Relaxed structures: Li2ReBr6

Sheets with different numbers of (0001) layers were taken from layered Li2ReBr6, stacked as in the bulk. Each sheet stands free in vacuum, and its atoms and in-plane lattice relaxed.

A sheet of Li2ReBr6 (P-31m), 1 layer, spin-polarized, not the ground state, relaxed in r2SCAN+rVV10 (our DFT code):
9
Lattice="6.5571 0 0 -3.2785 5.6786 0 0 0 15.9796" pbc="T T F"
Br 4.506 0 6.519
Br 1.025 1.776 6.519
Br -2.253 3.903 6.519
Re 0 0 7.99
Li 3.279 1.893 7.99
Li 0 3.786 7.99
Br 2.051 0 9.461
Br -1.025 1.776 9.461
Br 2.253 3.903 9.461

A sheet of Li2ReBr6 (P-31m), 1 layer, spin-polarized, not the ground state, relaxed in rVV10 (our DFT code):
9
Lattice="6.6021 0 0 -3.3011 5.7176 0 0 0 15.9796" pbc="T T F"
Br 4.522 0 6.495
Br 1.04 1.801 6.495
Br -2.261 3.916 6.495
Re 0 0 7.99
Li 3.301 1.906 7.99
Li 0 3.812 7.99
Br 2.08 0 9.485
Br -1.04 1.801 9.485
Br 2.261 3.916 9.485

A sheet of Li2ReBr6 (P-31m), 2 layers, spin-polarized, not the ground state, relaxed in r2SCAN+rVV10 (our DFT code):
18
Lattice="6.5491 0 0 -3.2746 5.6717 0 0 0 22.1511" pbc="T T F"
Br 4.501 0 6.486
Br 1.024 1.774 6.486
Br -2.251 3.898 6.486
Re 0 0 7.962
Li 3.275 1.891 7.95
Li 0 3.781 7.95
Br 2.056 0 9.426
Br -1.028 1.781 9.426
Br 2.246 3.891 9.426
Br 4.493 0 12.725
Br 1.028 1.781 12.725
Br -2.246 3.891 12.725
Re 0 0 14.189
Li 3.275 1.891 14.201
Li 0 3.781 14.201
Br 2.048 0 15.665
Br -1.024 1.774 15.665
Br 2.251 3.898 15.665

A sheet of Li2ReBr6 (P-31m), 2 layers, spin-polarized, not the ground state, relaxed in rVV10 (our DFT code):
18
Lattice="6.596 0 0 -3.298 5.7123 0 0 0 22.1511" pbc="T T F"
Br 4.519 0 6.486
Br 1.038 1.798 6.486
Br -2.26 3.914 6.486
Re 0 0 7.988
Li 3.298 1.904 7.968
Li 0 3.808 7.968
Br 2.088 0 9.472
Br -1.044 1.808 9.472
Br 2.254 3.904 9.472
Br 4.508 0 12.68
Br 1.044 1.808 12.68
Br -2.254 3.904 12.68
Re 0 0 14.163
Li 3.298 1.904 14.183
Li 0 3.808 14.183
Br 2.077 0 15.666
Br -1.038 1.798 15.666
Br 2.26 3.914 15.666

A sheet of Li2ReBr6 (P-31m), 2 layers, spin-polarized, not the ground state, relaxed in vdW-DF2 (VASP):
18
Lattice="6.7681 0 0 -3.3841 5.8613 0 0 0 22.1511" pbc="T T F"
Br 4.647 0 6.373
Br 1.061 1.837 6.373
Br -2.323 4.024 6.373
Re 0 0 7.887
Li 3.384 1.954 7.874
Li 0 3.908 7.874
Br 2.131 0 9.389
Br -1.066 1.846 9.389
Br 2.318 4.016 9.389
Br 4.637 0 12.763
Br 1.066 1.846 12.763
Br -2.318 4.016 12.763
Re 0 0 14.264
Li 3.384 1.954 14.277
Li 0 3.908 14.277
Br 2.122 0 15.778
Br -1.061 1.837 15.778
Br 2.323 4.024 15.778
